Relaxed structures from a DFT study of Ga on Al's site at the threading mixed (a+c) dislocation in AlN (P63mc)

They can include metastable forms and reference structures, such as a clean host or a free molecule. Learned potentials proposed many of the starting structures, and made any amorphous part.

The defect in the dipole's cell (Al335GaN336, charge +2), relaxed in r2SCAN:
672
Lattice="18.421 -18.8895 1.8583 18.7425 18.8895 -2.6399 0 0 9.9566" pbc="T T T"
N 22.892 11.656 -1.548
N 16.704 11.75 -1.482
Al 27.495 7.244 -1.359
N 19.827 11.701 -1.434
N 15.29 14.519 -1.381
Al 25.941 9.856 -1.254
N 18.454 14.426 -1.264
N 21.547 14.377 -1.292
Al 13.503 9.937 -1.151
Al 24.436 7.214 -1.056
Al 26.062 4.592 -0.992
Al 15.114 7.202 -1.001
Al 22.875 9.874 -0.995
Al 24.46 12.52 -1.02
N 20.37 17.099 -0.994
N 17.278 17.163 -0.992
Al 18.26 7.215 -0.884
Al 21.368 7.205 -0.902
Al 16.656 9.922 -0.947
Al 19.786 9.897 -0.895
Al 15.14 12.658 -0.946
Al 16.836 4.514 -0.796
Al 19.958 4.52 -0.762
Al 23.035 4.524 -0.823
Al 18.298 12.602 -0.806
Al 21.403 12.57 -0.83
Al 34.482 0.973 -0.678
Al 31.389 1.255 -0.722
Al 24.831 1.854 -0.651
Al 27.869 2.042 -0.742
Al 29.566 -0.487 -0.552
Al 18.678 1.819 -0.574
Al 21.761 1.82 -0.591
Al 16.946 15.334 -0.621
Al 20.062 15.282 -0.591
Al 23.581 -0.881 -0.372
Al 26.648 -0.803 -0.382
N 31.875 4.629 -0.306
Al 18.893 18.006 -0.294
Al 25.457 -3.569 -0.102
Al 9.435 0.453 -0.082
Al 33.446 3.702 -0.116
N 30.42 -4.26 0.048
Al 6.544 0.774 0.043
Al 3.486 0.862 0.047
N 7.093 4.415 -0.022
Al 28.654 -3.476 0.129
Al 27.194 -6.251 0.191
Al 13.178 -3.683 0.234
N 8.84 7.103 0.301
Al 5.431 3.535 0.378
N 10.375 4.271 0.477
N 29.099 4.555 0.477
N 27.48 7.215 0.52
N 10.412 9.922 0.461
Al 30.368 -6.143 0.563
N 8.716 -4.669 0.633
Al 8.62 3.432 0.595
N 25.913 9.864 0.631
Al 11.769 -6.37 0.716
Al 30.684 3.6 0.746
Al 7.199 6.206 0.696
N 11.969 7.119 0.653
N 7.174 -7.283 0.798
N 24.432 7.204 0.831
N 13.525 9.948 0.765
N 32.606 -1.563 0.874
N 26.087 4.552 0.89
N 15.13 7.194 0.912
N 22.857 9.884 0.897
N 24.414 12.552 0.867
Al 10.26 -9.013 0.996
Al 10.272 -3.872 1.002
N 13.681 4.41 0.963
Al 10.366 6.122 1.041
Al 29.061 6.376 0.957
N 18.273 7.21 1.02
N 21.373 7.2 0.993
N 16.665 9.93 0.961
N 19.781 9.906 1.005
N 15.153 12.683 0.963
Al 32.2 -3.426 1.062
N 27.911 1.953 1.145
N 16.859 4.495 1.112
N 19.981 4.506 1.138
N 23.057 4.508 1.07
Al 27.486 8.996 1.066
N 18.283 12.624 1.096
N 21.371 12.595 1.066
Al 8.745 -6.413 1.208
N 5.815 -4.58 1.161
N 34.448 1.044 1.231
N 31.294 1.625 1.153
N 24.864 1.827 1.247
Al 11.942 8.97 1.197
N 29.558 -0.539 1.324
N 12.5 1.607 1.325
N 15.607 1.76 1.314
N 18.704 1.8 1.328
N 21.791 1.803 1.309
N 20.008 15.319 1.309
N 16.901 15.364 1.283
Al 13.56 6.255 1.418
Al 25.994 6.348 1.353
Al 24.413 8.985 1.387
Al 13.526 11.776 1.36
N 7.784 -1.972 1.491
N 20.529 -0.908 1.538
N 23.611 -0.898 1.528
N 26.67 -0.834 1.514
Al 12.165 3.435 1.539
Al 27.643 3.744 1.472
Al 15.081 9.02 1.458
Al 22.909 11.651 1.54
N 4.712 -1.839 1.592
N 11.31 -1.341 1.626
N 14.35 -1 1.633
N 17.442 -0.921 1.57
Al 34.252 -0.8 1.582
Al 16.717 6.313 1.598
Al 19.841 6.313 1.64
Al 22.931 6.309 1.562
Al 18.223 9.014 1.581
Al 21.333 8.991 1.558
Al 16.693 11.728 1.588
Al 19.827 11.688 1.645
N 18.838 18.049 1.603
N 22.319 -14.389 1.701
N 19.204 -14.34 1.714
Al 7.379 -3.752 1.724
N 22.353 -3.618 1.739
Al 31.298 -0.576 1.744
Al 15.324 3.58 1.718
Al 24.616 3.637 1.67
Al 15.26 14.459 1.674
N 19.25 -3.615 1.757
N 25.484 -3.592 1.806
N 9.409 0.484 1.782
Al 18.452 3.613 1.78
Al 21.549 3.613 1.764
N 33.379 3.807 1.767
Al 18.437 14.391 1.809
Al 21.536 14.354 1.791
Al 18.83 -17.986 1.925
N 16.159 -14.268 1.87
N 20.935 -11.686 1.866
N 24.082 -11.735 1.927
N 22.555 -9.019 1.934
N 20.946 -6.316 1.878
N 24.073 -6.32 1.919
N 16.177 -3.637 1.865
N 6.55 0.814 1.933
N 3.497 0.893 1.946
Al 26.435 0.987 1.897
Al 29.478 1.28 1.886
N 17.84 -11.643 1.967
N 19.436 -8.99 1.957
N 17.848 -6.309 1.963
Al 4.387 -3.649 1.971
N 28.66 -3.468 2.022
Al 14.127 0.831 2.008
Al 17.196 0.896 1.993
Al 20.278 0.905 1.981
Al 23.359 0.916 1.952
Al 33.036 2.029 2.008
N 16.347 -8.982 2.133
N 25.7 -9.025 2.058
N 27.223 -6.26 2.1
N 13.153 -3.764 2.102
Al 17.276 17.113 2.082
Al 20.353 17.068 2.082
Al 20.735 -15.3 2.2
N 14.782 -6.345 2.188
Al 19.018 -1.803 2.212
Al 22.1 -1.803 2.19
Al 25.185 -1.77 2.203
Al 28.264 -1.647 2.197
Al 11.17 0.52 2.17
Al 17.675 -15.26 2.279
N 14.768 -11.619 2.251
Al 15.946 -1.826 2.283
Al 9.475 -1.477 2.324
Al 6.334 -1.021 2.269
Al 3.232 -0.929 2.32
N 5.448 3.57 2.285
Al 19.382 -12.579 2.443
Al 22.479 -12.618 2.418
Al 20.818 -4.507 2.38
Al 23.935 -4.501 2.405
Al 12.895 -1.972 2.392
Al 20.99 -9.901 2.509
N 13.272 -8.98 2.459
Al 19.411 -7.196 2.525
Al 22.511 -7.212 2.496
N 30.412 -6.13 2.481
Al 17.744 -4.505 2.455
N 8.631 3.435 2.484
N 30.399 3.862 2.521
Al 16.332 -12.526 2.637
Al 17.91 -9.873 2.617
Al 24.11 -9.931 2.554
Al 25.65 -7.199 2.603
N 11.719 -6.351 2.594
Al 27.107 -4.422 2.552
Al 8.186 1.592 2.64
Al 5.104 1.74 2.644
Al 2.021 1.799 2.644
N 7.227 6.226 2.606
N 11.738 -11.614 2.701
Al 16.35 -7.199 2.695
Al 14.72 -4.551 2.655
Al 27.25 -9.948 2.751
N 10.144 -3.672 2.773
Al 32.025 4.7 2.817
N 28.98 6.357 2.837
Al 14.848 -9.852 2.885
N 10.215 -9.008 2.876
Al 28.799 -7.124 2.867
Al 13.303 -12.502 3.044
Al 13.301 -7.207 3.017
N 32.163 -3.406 2.952
Al 7.1 4.374 3.041
N 10.422 6.126 2.964
N 27.435 8.971 2.95
N 8.691 -6.371 3.087
Al 11.704 -4.558 3.106
Al 30.438 -4.306 3.073
N 11.977 8.964 3.114
N 25.945 6.314 3.239
Al 11.799 -9.854 3.286
N 27.562 3.702 3.346
N 13.588 6.243 3.328
N 24.377 8.965 3.276
N 13.548 11.794 3.273
N 12.145 3.448 3.431
Al 8.811 7.086 3.362
N 15.097 9.022 3.369
N 22.892 11.656 3.43
Al 10.266 -7.25 3.46
N 34.208 -0.766 3.47
N 16.715 6.301 3.504
N 19.821 6.296 3.541
N 22.898 6.282 3.457
N 18.221 9.015 3.485
N 21.315 8.984 3.455
Al 10.383 9.908 3.523
N 19.826 11.702 3.544
N 16.702 11.752 3.497
N 7.278 -3.671 3.59
N 31.293 -0.506 3.59
N 15.304 3.56 3.624
N 24.568 3.597 3.563
Al 10.425 4.297 3.563
Al 29.095 4.665 3.585
Al 27.495 7.244 3.619
N 15.28 14.522 3.592
N 18.423 3.588 3.684
N 21.511 3.581 3.664
Al 11.952 7.123 3.714
Al 25.941 9.856 3.724
N 18.452 14.427 3.714
N 21.546 14.377 3.686
N 18.828 -17.949 3.826
Al 8.834 -4.628 3.751
N 26.427 0.96 3.797
N 29.526 1.354 3.768
Al 13.502 9.939 3.826
Al 7.223 -7.264 3.894
N 4.318 -3.605 3.863
Al 32.63 -1.667 3.941
N 14.101 0.796 3.904
N 17.164 0.863 3.892
N 20.242 0.872 3.882
N 23.326 0.881 3.853
N 33.006 2.043 3.877
Al 24.436 7.214 3.922
N 11.15 0.55 4.045
Al 13.658 4.451 4.024
Al 26.062 4.592 3.987
Al 15.114 7.202 3.978
Al 16.655 9.923 4.031
Al 22.875 9.874 3.983
Al 24.46 12.52 3.958
Al 15.135 12.659 4.03
N 20.369 17.099 3.984
N 17.276 17.163 3.986
N 20.741 -15.273 4.103
N 18.98 -1.836 4.111
N 22.068 -1.834 4.091
N 25.164 -1.799 4.105
N 28.249 -1.668 4.086
Al 18.26 7.216 4.094
Al 21.367 7.205 4.076
Al 19.786 9.898 4.084
Al 21.403 12.57 4.148
N 17.659 -15.229 4.174
N 15.907 -1.865 4.179
N 9.419 -1.38 4.226
N 6.273 -0.968 4.171
N 3.172 -0.883 4.22
Al 27.869 2.042 4.236
Al 16.836 4.514 4.182
Al 19.958 4.52 4.216
Al 23.034 4.524 4.155
Al 18.297 12.603 4.172
N 19.374 -12.562 4.339
N 22.488 -12.596 4.32
Al 5.829 -4.602 4.258
N 17.703 -4.534 4.348
N 20.791 -4.529 4.28
N 23.925 -4.519 4.312
N 12.877 -2.026 4.271
Al 34.48 0.97 4.299
Al 31.389 1.252 4.256
Al 24.83 1.855 4.327
N 20.982 -9.894 4.409
N 19.386 -7.207 4.421
N 22.504 -7.218 4.4
Al 29.564 -0.486 4.428
Al 12.501 1.672 4.395
Al 15.589 1.79 4.389
Al 18.678 1.819 4.404
Al 21.76 1.82 4.387
Al 16.944 15.335 4.357
Al 20.061 15.282 4.386
N 16.308 -12.506 4.523
N 17.885 -9.869 4.509
N 24.121 -9.924 4.462
N 25.663 -7.205 4.516
N 14.659 -4.588 4.539
N 27.115 -4.444 4.466
N 8.132 1.655 4.532
N 1.967 1.84 4.543
N 5.057 1.786 4.544
Al 17.361 -17.037 4.554
N 16.307 -7.212 4.583
Al 7.733 -2.045 4.589
Al 17.422 -0.896 4.648
Al 20.502 -0.891 4.615
Al 23.58 -0.88 4.606
Al 26.643 -0.8 4.597
N 27.279 -9.953 4.667
Al 4.686 -1.872 4.67
Al 11.284 -1.216 4.72
Al 14.336 -0.956 4.709
N 31.875 4.628 4.672
Al 18.892 18.007 4.684
Al 19.251 -14.37 4.797
Al 22.347 -14.418 4.775
N 14.81 -9.851 4.77
N 28.834 -7.132 4.783
Al 19.234 -3.596 4.836
Al 22.326 -3.602 4.813
N 13.264 -12.46 4.922
Al 20.955 -11.697 4.945
N 13.243 -7.236 4.901
Al 16.175 -3.607 4.95
Al 25.451 -3.57 4.876
Al 9.435 0.453 4.897
Al 33.446 3.701 4.862
Al 16.232 -14.296 4.966
Al 24.08 -11.749 4.996
Al 19.45 -8.985 5.039
Al 22.55 -9.017 5.008
Al 17.855 -6.291 5.046
Al 20.937 -6.304 4.956
Al 24.051 -6.309 4.992
N 11.619 -4.637 4.975
N 30.394 -4.273 4.965
Al 6.544 0.774 5.022
Al 3.486 0.862 5.026
N 7.093 4.415 4.956
Al 17.885 -11.651 5.054
Al 25.68 -9.029 5.125
Al 28.64 -3.475 5.079
N 11.747 -9.874 5.167
Al 16.383 -8.967 5.222
Al 27.19 -6.252 5.168
Al 13.178 -3.683 5.213
Al 14.849 -11.602 5.344
N 10.207 -7.282 5.34
Al 14.804 -6.317 5.282
N 8.839 7.102 5.28
Al 5.43 3.535 5.357
N 10.41 9.919 5.44
Al 30.36 -6.14 5.517
N 10.375 4.271 5.455
N 29.099 4.556 5.455
N 27.48 7.215 5.498
Al 13.32 -8.974 5.554
N 8.716 -4.669 5.612
Al 8.62 3.432 5.573
N 11.969 7.118 5.632
N 25.913 9.864 5.609
Al 11.769 -6.37 5.694
Al 30.685 3.6 5.723
Al 7.199 6.206 5.675
N 13.526 9.947 5.744
Al 11.801 -11.597 5.805
N 7.174 -7.283 5.776
N 32.601 -1.561 5.846
N 24.432 7.204 5.809
N 24.415 12.552 5.845
N 13.681 4.41 5.942
N 26.087 4.553 5.868
Al 29.061 6.376 5.935
N 15.131 7.193 5.89
N 16.665 9.93 5.938
N 22.857 9.884 5.875
N 15.152 12.685 5.942
Al 10.26 -9.013 5.975
Al 10.272 -3.872 5.98
N 23.057 4.508 6.048
Al 10.366 6.122 6.019
N 18.273 7.21 5.998
N 21.373 7.2 5.972
Al 27.486 8.996 6.044
N 19.781 9.906 5.983
N 21.372 12.595 6.045
N 5.815 -4.58 6.139
Al 32.204 -3.419 6.056
N 31.295 1.624 6.131
N 27.911 1.954 6.122
N 16.859 4.494 6.09
N 19.981 4.506 6.117
N 18.284 12.625 6.074
Al 8.744 -6.413 6.187
N 34.447 1.044 6.208
N 24.863 1.828 6.225
Al 11.942 8.969 6.175
N 29.558 -0.536 6.303
N 12.5 1.607 6.303
N 15.607 1.76 6.293
N 18.704 1.8 6.306
N 21.791 1.803 6.288
Al 25.994 6.348 6.331
Al 13.528 11.773 6.339
N 20.01 15.32 6.287
N 16.909 15.365 6.261
Al 27.643 3.745 6.45
Al 13.56 6.255 6.396
Al 15.081 9.018 6.437
Al 24.413 8.985 6.365
N 17.305 -17 6.451
N 7.784 -1.972 6.469
N 17.441 -0.921 6.549
N 20.529 -0.908 6.516
N 23.61 -0.898 6.506
N 26.665 -0.83 6.492
Al 12.165 3.435 6.518
Al 22.931 6.309 6.54
Al 21.333 8.991 6.537
Al 22.909 11.651 6.519
N 4.711 -1.839 6.57
N 11.31 -1.341 6.604
N 14.35 -1 6.612
Al 34.25 -0.8 6.559
Al 24.616 3.638 6.648
Al 16.717 6.313 6.577
Al 19.841 6.313 6.619
Al 18.223 9.014 6.559
Al 16.694 11.727 6.565
Al 19.827 11.687 6.623
N 18.841 18.05 6.581
N 22.319 -14.389 6.68
N 19.204 -14.34 6.692
Al 7.378 -3.752 6.702
N 19.25 -3.615 6.736
N 22.351 -3.618 6.718
Al 31.298 -0.574 6.724
Al 15.324 3.58 6.696
Al 21.549 3.613 6.743
N 33.38 3.807 6.745
Al 15.278 14.457 6.662
N 16.159 -14.269 6.848
N 20.935 -11.686 6.845
N 16.177 -3.637 6.843
N 25.48 -3.591 6.785
N 9.409 0.484 6.76
Al 18.452 3.613 6.758
Al 18.442 14.391 6.788
Al 21.538 14.354 6.769
Al 18.829 -17.986 6.903
N 24.082 -11.735 6.905
N 17.839 -11.643 6.945
N 19.436 -8.99 6.936
N 22.555 -9.019 6.912
N 17.848 -6.309 6.941
N 20.946 -6.317 6.856
N 24.072 -6.32 6.897
Al 4.387 -3.649 6.949
N 6.55 0.814 6.912
N 3.497 0.893 6.924
Al 23.358 0.917 6.93
Al 26.434 0.99 6.876
Al 29.479 1.283 6.865
N 25.7 -9.026 7.036
N 28.624 -3.456 6.964
Al 14.127 0.83 6.986
Al 17.196 0.896 6.971
Al 20.277 0.906 6.959
Al 33.036 2.029 6.987
N 16.347 -8.982 7.111
N 27.221 -6.259 7.079
N 13.153 -3.764 7.08
Al 11.17 0.52 7.148
Al 17.28 17.114 7.06
Al 20.355 17.068 7.061
Al 20.734 -15.3 7.179
N 14.768 -11.619 7.229
N 14.782 -6.345 7.166
Al 19.018 -1.803 7.19
Al 22.099 -1.803 7.168
Al 25.184 -1.769 7.182
Al 28.259 -1.64 7.171
Al 6.334 -1.021 7.247
Al 17.674 -15.261 7.257
Al 15.946 -1.826 7.261
Al 9.475 -1.477 7.303
Al 3.232 -0.929 7.298
N 5.448 3.57 7.264
Al 19.382 -12.579 7.421
Al 22.479 -12.618 7.396
N 13.272 -8.98 7.437
N 30.411 -6.166 7.434
Al 17.744 -4.505 7.433
Al 20.817 -4.507 7.359
Al 23.933 -4.502 7.384
Al 12.895 -1.972 7.371
Al 20.99 -9.901 7.487
Al 24.11 -9.931 7.533
Al 19.411 -7.197 7.503
Al 22.511 -7.212 7.474
Al 27.102 -4.422 7.53
N 8.631 3.435 7.462
N 30.399 3.861 7.499
Al 16.332 -12.527 7.616
Al 17.91 -9.873 7.596
Al 25.648 -7.199 7.581
N 11.719 -6.351 7.572
Al 14.72 -4.551 7.633
Al 8.186 1.593 7.619
Al 5.104 1.74 7.623
Al 2.02 1.799 7.622
N 7.227 6.226 7.584
N 11.738 -11.614 7.679
Al 27.249 -9.95 7.729
Al 16.35 -7.199 7.673
Al 28.795 -7.129 7.844
N 10.144 -3.672 7.752
Al 32.025 4.7 7.795
N 28.98 6.356 7.816
Al 14.848 -9.852 7.863
N 10.215 -9.008 7.854
N 32.212 -3.375 7.944
N 10.422 6.126 7.942
N 27.435 8.971 7.929
Al 13.303 -12.502 8.023
Al 13.301 -7.207 7.995
Ga 30.42 -4.297 8.047
Al 7.101 4.375 8.019
N 8.691 -6.371 8.066
Al 11.704 -4.558 8.084
N 11.978 8.964 8.092
N 25.945 6.314 8.217
Al 11.799 -9.854 8.264
N 27.562 3.702 8.324
N 13.588 6.243 8.307
Al 8.812 7.087 8.34
N 15.098 9.021 8.347
N 24.377 8.965 8.254
N 13.549 11.795 8.256
Al 10.266 -7.25 8.438
N 34.215 -0.761 8.448
N 12.145 3.448 8.409
N 22.898 6.282 8.435
N 21.316 8.984 8.433
N 24.568 3.596 8.542
Al 10.425 4.297 8.542
N 16.715 6.301 8.482
N 19.821 6.296 8.519
N 18.221 9.015 8.463
Al 10.385 9.909 8.501
N 7.279 -3.671 8.568
N 31.297 -0.503 8.57
N 15.304 3.56 8.603
N 21.511 3.581 8.642
Al 29.096 4.664 8.563
Al 8.834 -4.628 8.729
N 29.526 1.355 8.746
N 18.423 3.588 8.662
Al 11.952 7.124 8.692
N 18.828 -17.949 8.804
N 4.319 -3.605 8.841
N 23.327 0.88 8.831
N 26.428 0.959 8.776
Al 7.223 -7.264 8.872
Al 32.639 -1.654 8.927
N 14.101 0.796 8.882
N 17.164 0.863 8.87
N 20.242 0.872 8.86
N 33.007 2.045 8.856
N 11.151 0.55 9.023
Al 13.658 4.451 9.003
N 20.741 -15.273 9.081
N 18.981 -1.837 9.089
N 22.069 -1.834 9.07
N 25.167 -1.8 9.084
N 28.255 -1.673 9.063
N 6.273 -0.968 9.149
N 17.659 -15.229 9.152
Al 5.83 -4.602 9.236
N 12.877 -2.026 9.25
N 15.907 -1.865 9.157
N 9.419 -1.38 9.204
N 3.173 -0.883 9.198
N 19.374 -12.562 9.318
N 22.488 -12.595 9.299
N 17.703 -4.534 9.327
N 20.792 -4.529 9.259
N 23.929 -4.519 9.291
N 20.983 -9.894 9.387
N 24.122 -9.923 9.44
N 19.386 -7.206 9.4
N 22.505 -7.217 9.378
N 27.131 -4.44 9.449
Al 12.501 1.672 9.374
Al 15.589 1.79 9.367
Al 17.361 -17.037 9.532
N 16.308 -12.506 9.501
N 17.885 -9.869 9.488
N 25.666 -7.204 9.495
N 14.659 -4.588 9.517
N 8.132 1.655 9.51
N 1.968 1.84 9.521
N 5.057 1.787 9.522
N 27.28 -9.952 9.646
N 16.307 -7.212 9.562
Al 7.734 -2.045 9.567
Al 4.686 -1.872 9.648
Al 17.422 -0.896 9.626
Al 20.503 -0.891 9.593
N 14.81 -9.851 9.748
Al 11.284 -1.216 9.698
Al 14.336 -0.956 9.687
Al 19.251 -14.37 9.775
Al 22.347 -14.417 9.754
N 28.842 -7.126 9.764
Al 19.234 -3.596 9.814
Al 22.328 -3.602 9.792
Al 16.232 -14.296 9.944
N 13.264 -12.461 9.901
Al 20.955 -11.697 9.923
N 13.243 -7.236 9.879
Al 20.938 -6.304 9.934
Al 16.176 -3.608 9.928
Al 17.885 -11.651 10.033
Al 24.08 -11.748 9.974
Al 19.451 -8.985 10.017
Al 22.551 -9.017 9.987
Al 17.855 -6.291 10.025
Al 24.052 -6.308 9.971
N 11.619 -4.637 9.953
N 11.747 -9.874 10.145
Al 25.68 -9.028 10.104
Al 16.383 -8.967 10.2
Al 14.849 -11.603 10.322
N 10.207 -7.283 10.318
Al 14.804 -6.317 10.261
Al 13.32 -8.974 10.532
Al 11.801 -11.597 10.783
N 17.306 -16.999 11.429
